Relaxed structures from a DFT study of Na on In's site in free-standing monolayer InSe

They can include metastable forms and reference structures, such as a clean host or a free molecule. Learned potentials proposed many of the starting structures, and made any amorphous part.

A slab (In71NaSe72), relaxed in rev-vdW-DF2:
144
Lattice="24.2958 0 0 -12.1479 21.0408 0 0 0 21" pbc="T T F"
Se 8.098 2.338 7.734
Se 12.148 2.337 7.721
Se 16.197 2.337 7.737
Se 6.074 5.845 7.735
Se 10.123 5.845 7.718
Se 14.171 5.844 7.718
Se 18.221 5.844 7.734
Se 0 9.337 7.747
Se -4.047 9.355 7.719
Se 4.046 9.355 7.721
Se 8.098 9.352 7.721
Se 12.147 9.351 7.718
Se 16.197 9.351 7.718
Se -6.07 12.859 7.719
Se -2.024 12.859 7.729
Se 2.025 12.859 7.732
Se 6.069 12.859 7.724
Se 10.122 12.859 7.737
Se 14.171 12.858 7.734
Se -4.062 16.373 7.746
Se 0.001 16.366 7.732
Se -2.023 19.868 7.721
Se 2.023 19.868 7.724
Se 4.048 2.337 7.791
Se 20.247 2.337 7.794
Se -0.001 2.529 7.809
Se -2.025 5.831 7.786
Se 2.024 5.831 7.785
Se -8.111 16.372 7.785
Se 4.063 16.373 7.752
Se 8.109 16.372 7.791
Se 12.147 16.366 7.794
Se -9.959 19.776 7.809
Se 9.956 19.775 7.811
Se -6.086 19.879 7.785
Se 6.085 19.878 7.791
In -0.001 -0.001 8.064
In 8.122 0.003 9.032
In 12.147 0 9.012
In 16.172 0.003 9.037
In 6.101 3.523 9.047
In 10.129 3.511 9.014
In 14.166 3.511 9.015
In 18.193 3.523 9.049
In 4.063 7.033 9.032
In 8.105 7.017 9.015
In 12.147 7.014 9.008
In 16.19 7.017 9.013
In 20.231 7.033 9.031
In -6.074 10.521 9.008
In -2.027 10.521 9.022
In 2.025 10.521 9.024
In 6.073 10.52 9.013
In 10.123 10.513 9.015
In 14.172 10.513 9.013
In -4.05 14.026 9.021
In 0 14.027 9.021
In 4.049 14.026 9.027
In 8.088 14.005 9.037
In 12.147 13.995 9.049
In 16.206 14.005 9.031
In -2.024 17.535 9.023
In 2.023 17.535 9.027
In -0.001 7.016 9.073
In -6.072 17.532 9.072
In 6.071 17.533 9.08
In 4.151 0.07 9.19
In 20.143 0.07 9.195
In 2.135 3.561 9.19
In 22.159 3.561 9.192
In 10.132 17.41 9.194
In 14.163 17.41 9.192
In 8.133 0.001 11.836
In 12.148 0.001 11.818
In 16.163 0.001 11.841
In 10.128 3.512 11.82
In 14.167 3.512 11.821
In -4.068 7.043 11.835
In 4.067 7.043 11.836
In 8.105 7.015 11.821
In 12.147 7.014 11.815
In 16.189 7.015 11.819
In -6.075 10.52 11.814
In -2.029 10.526 11.829
In 2.028 10.526 11.831
In 6.075 10.52 11.818
In 10.125 10.513 11.821
In 14.17 10.513 11.819
In -8.083 13.997 11.835
In -4.047 14.021 11.828
In -0.001 14.027 11.826
In 4.046 14.021 11.834
In 8.082 13.997 11.841
In -2.018 17.534 11.83
In 2.017 17.535 11.834
In 6.078 3.509 11.856
In 18.217 3.51 11.858
In -0.001 7.03 11.88
In 12.148 14.022 11.857
In -6.06 17.525 11.879
In 6.06 17.526 11.887
In -1.998 3.535 12
In 1.997 3.534 11.998
In -10.086 17.543 11.999
In 10.086 17.544 12.002
In -8.089 21.003 11.998
In 8.088 21.004 12.002
Na 0.002 0.002 12.158
Se 8.117 2.342 13.121
Se 12.147 2.339 13.108
Se 16.177 2.343 13.124
Se 10.128 5.848 13.11
Se 14.167 5.848 13.11
Se 6.087 5.859 13.121
Se 18.208 5.861 13.121
Se 12.148 9.345 13.11
Se -4.06 9.375 13.122
Se -0.001 9.384 13.131
Se 4.059 9.375 13.124
Se 8.099 9.351 13.108
Se 16.196 9.351 13.105
Se -6.059 12.837 13.122
Se 6.058 12.837 13.127
Se 10.117 12.839 13.124
Se 14.179 12.839 13.121
Se -2.022 12.86 13.117
Se 2.019 12.86 13.119
Se -4.022 16.348 13.13
Se 4.02 16.349 13.136
Se -0.001 16.36 13.119
Se -2 19.869 13.124
Se 1.998 19.869 13.127
Se 4.084 2.358 13.188
Se 20.211 2.359 13.191
Se -2.062 5.931 13.166
Se 2.06 5.93 13.165
Se -8.042 16.29 13.166
Se 8.043 16.291 13.171
Se 12.148 16.324 13.191
Se -5.982 19.86 13.165
Se 5.982 19.862 13.172
Se -0.001 2.51 13.282
Se -9.975 19.786 13.282
Se 9.978 19.788 13.281

A slab (In71NaSe72, charge -1, net moment 1 μB), relaxed in rev-vdW-DF2:
144
Lattice="24.2958 0 0 -12.1479 21.0408 0 0 0 21" pbc="T T F"
Se 8.089 2.339 7.705
Se 12.148 2.339 7.692
Se 16.207 2.339 7.705
Se -2.023 5.834 7.748
Se 2.023 5.834 7.747
Se 6.07 5.836 7.705
Se 10.122 5.844 7.688
Se 14.174 5.844 7.688
Se 18.226 5.836 7.705
Se 0 9.341 7.714
Se -4.047 9.352 7.691
Se 4.047 9.352 7.691
Se 8.099 9.351 7.692
Se 12.148 9.353 7.688
Se 16.196 9.351 7.692
Se -6.072 12.86 7.691
Se -2.025 12.858 7.7
Se 2.025 12.858 7.7
Se 6.072 12.86 7.691
Se 10.129 12.866 7.705
Se 14.167 12.866 7.705
Se -8.107 16.372 7.748
Se -4.059 16.37 7.715
Se 0 16.366 7.7
Se 4.059 16.37 7.715
Se 8.107 16.372 7.747
Se -6.084 19.876 7.748
Se -2.025 19.87 7.692
Se 2.025 19.87 7.691
Se 6.084 19.876 7.748
Se 4.026 2.324 7.782
Se 20.27 2.324 7.782
Se 0 2.404 7.776
Se 12.148 16.392 7.782
Se -10.065 19.838 7.776
Se 10.066 19.839 7.777
In 0 0 8.962
In 8.106 0 8.999
In 16.19 0 8.999
In 6.068 3.503 9.018
In 10.119 3.506 8.981
In 14.176 3.506 8.981
In 18.228 3.503 9.017
In -4.053 7.02 8.999
In 0 7.01 9.034
In 4.053 7.02 8.999
In 8.096 7.011 8.981
In 12.148 7.014 8.975
In 16.2 7.011 8.981
In -6.072 10.522 8.978
In -2.026 10.518 8.99
In 2.026 10.518 8.99
In 6.072 10.522 8.978
In 10.124 10.524 8.981
In 14.172 10.524 8.981
In -8.095 14.02 8.999
In -4.052 14.027 8.991
In 0 14.027 8.987
In 4.052 14.027 8.99
In 8.095 14.021 8.999
In 12.148 14.034 9.017
In -6.077 17.536 9.034
In -2.026 17.537 8.991
In 2.026 17.537 8.99
In 6.078 17.536 9.034
In 0 21.038 8.978
In 4.07 0 9.116
In 20.226 0 9.116
In -2.035 3.524 9.116
In 2.035 3.525 9.115
In -10.113 17.517 9.116
In 10.113 17.517 9.116
In 8.123 -0.002 11.802
In 12.148 -0.001 11.783
In 16.173 -0.002 11.801
In 6.062 3.5 11.823
In 10.121 3.508 11.787
In 14.175 3.508 11.787
In 18.234 3.5 11.822
In -4.06 7.035 11.801
In 0 7.019 11.843
In 4.06 7.035 11.801
In 8.098 7.011 11.787
In 12.148 7.014 11.781
In 16.198 7.011 11.787
In -6.073 10.521 11.783
In -2.028 10.522 11.797
In 2.028 10.522 11.797
In 6.073 10.521 11.783
In 10.125 10.522 11.787
In 14.17 10.522 11.787
In -8.085 14.007 11.801
In -4.049 14.024 11.797
In 0 14.027 11.792
In 4.049 14.024 11.797
In 8.085 14.007 11.801
In 12.148 14.041 11.822
In -6.07 17.531 11.843
In -2.021 17.536 11.797
In 2.021 17.536 11.797
In 6.07 17.531 11.843
In -1.975 3.519 11.926
In 1.975 3.519 11.926
In -10.088 17.571 11.927
In 10.088 17.571 11.927
In -8.113 20.992 11.926
In 8.113 20.992 11.926
Na 0 0 12.304
Se 4.066 2.348 13.135
Se 8.114 2.341 13.089
Se 12.148 2.339 13.07
Se 16.182 2.341 13.089
Se 20.23 2.348 13.135
Se 10.128 5.847 13.074
Se 14.168 5.847 13.074
Se -2.061 5.921 13.124
Se 2.061 5.921 13.124
Se 6.084 5.856 13.089
Se 18.212 5.856 13.089
Se 12.148 9.346 13.073
Se -4.06 9.373 13.089
Se 0 9.38 13.095
Se 4.06 9.373 13.089
Se 8.1 9.351 13.07
Se 16.196 9.351 13.07
Se -6.06 12.838 13.089
Se 6.06 12.838 13.089
Se 10.118 12.844 13.089
Se 14.178 12.844 13.089
Se -2.021 12.86 13.083
Se 2.021 12.86 13.083
Se -8.051 16.295 13.124
Se 8.051 16.295 13.124
Se 12.148 16.345 13.135
Se -4.025 16.351 13.096
Se 0 16.361 13.083
Se 4.024 16.351 13.095
Se -5.99 19.866 13.124
Se -2 19.87 13.089
Se 2 19.87 13.089
Se 5.99 19.866 13.124
Se 0 2.573 13.311
Se -9.92 19.754 13.312
Se 9.92 19.755 13.312

A slab (In71NaSe72, charge -2), relaxed in rev-vdW-DF2:
144
Lattice="24.2958 0 0 -12.1479 21.0408 0 0 0 21" pbc="T T F"
Se 12.148 2.338 7.639
Se 10.12 5.843 7.634
Se 14.175 5.843 7.634
Se -4.046 9.349 7.638
Se 4.045 9.349 7.639
Se 8.098 9.351 7.639
Se 12.148 9.355 7.634
Se 16.197 9.351 7.639
Se -6.074 12.863 7.638
Se 6.074 12.862 7.639
Se -2.029 19.869 7.638
Se 2.028 19.869 7.638
Se 0 2.294 7.699
Se 4.014 2.317 7.744
Se 8.082 2.339 7.65
Se 16.214 2.339 7.651
Se 20.283 2.317 7.745
Se -2.02 5.821 7.7
Se 2.02 5.821 7.701
Se 6.067 5.83 7.651
Se 18.229 5.829 7.65
Se 0 9.341 7.66
Se -2.026 12.858 7.651
Se 2.026 12.857 7.651
Se 10.133 12.872 7.651
Se 14.163 12.872 7.651
Se -8.117 16.381 7.702
Se -4.059 16.37 7.66
Se 0 16.366 7.651
Se 4.058 16.37 7.66
Se 8.116 16.381 7.702
Se 12.148 16.407 7.746
Se -10.162 19.894 7.699
Se -6.097 19.879 7.702
Se 6.096 19.879 7.702
Se 10.16 19.893 7.698
In 8.089 -0.002 8.942
In 10.111 3.5 8.924
In 14.184 3.5 8.924
In -4.043 7.006 8.942
In 4.042 7.006 8.943
In 8.087 7.007 8.924
In 12.148 7.014 8.917
In 16.209 7.006 8.924
In -6.068 10.524 8.921
In -2.025 10.513 8.937
In 2.024 10.513 8.938
In 6.068 10.524 8.922
In 10.123 10.534 8.924
In 14.172 10.534 8.924
In -8.102 14.036 8.943
In -4.056 14.031 8.937
In 0 14.027 8.936
In 4.055 14.031 8.938
In 8.101 14.036 8.943
In -2.032 17.537 8.937
In 2.031 17.537 8.938
In 0 21.034 8.921
In 4.058 21.039 8.943
In -1.946 3.463 9.026
In 1.946 3.463 9.026
In 6.046 3.49 8.966
In 18.25 3.49 8.966
In -0.001 6.999 8.977
In 12.148 14.06 8.966
In -6.087 17.541 8.978
In 6.086 17.541 8.978
In -10.122 17.625 9.027
In 10.121 17.624 9.028
In -8.176 20.995 9.027
In 8.175 20.994 9.027
In -0.002 -0.001 9.437
In 10.114 3.504 11.73
In 14.181 3.504 11.73
In -4.056 7.029 11.742
In 4.055 7.029 11.743
In 8.092 7.007 11.73
In 12.148 7.013 11.722
In 16.204 7.007 11.73
In -6.07 10.522 11.726
In -2.026 10.518 11.745
In 2.026 10.518 11.745
In 6.07 10.522 11.727
In 10.125 10.529 11.73
In 14.17 10.529 11.73
In -8.088 14.013 11.743
In -4.053 14.027 11.745
In 0 14.027 11.741
In 4.052 14.027 11.746
In 8.087 14.014 11.743
In -2.027 17.536 11.745
In 2.026 17.537 11.745
In -4.033 21.038 11.742
In 0 21.036 11.726
In 4.032 21.038 11.743
In -1.94 3.488 11.847
In 1.94 3.487 11.847
In 6.046 3.491 11.769
In 18.249 3.491 11.769
In 0 7.008 11.786
In 12.148 14.059 11.769
In -6.079 17.536 11.786
In 6.078 17.537 11.787
In -10.098 17.617 11.848
In 10.097 17.617 11.849
In -8.158 20.977 11.847
In 8.157 20.976 11.848
Na 24.294 -0.002 12.576
Se 8.111 2.341 13.034
Se 12.147 2.34 13.01
Se 16.184 2.341 13.035
Se 10.128 5.847 13.014
Se 14.167 5.847 13.015
Se 6.083 5.854 13.034
Se 18.212 5.854 13.035
Se 12.148 9.346 13.015
Se -4.061 9.372 13.033
Se 0 9.377 13.043
Se 4.061 9.371 13.034
Se 8.1 9.35 13.01
Se 16.195 9.35 13.01
Se -6.062 12.838 13.034
Se 6.062 12.837 13.034
Se 10.119 12.845 13.035
Se 14.176 12.845 13.035
Se -2.023 12.86 13.028
Se 2.022 12.859 13.029
Se -4.028 16.352 13.044
Se -0.001 16.362 13.028
Se 4.027 16.352 13.044
Se -2.002 19.872 13.033
Se 2 19.872 13.034
Se 4.05 2.338 13.066
Se 20.246 2.338 13.066
Se -2.065 5.909 13.053
Se 2.064 5.909 13.053
Se -8.063 16.298 13.053
Se 8.062 16.297 13.054
Se 12.148 16.364 13.067
Se -5.998 19.875 13.053
Se 5.997 19.875 13.054
Se 0 2.665 13.363
Se -9.839 19.708 13.365
Se 9.837 19.707 13.366
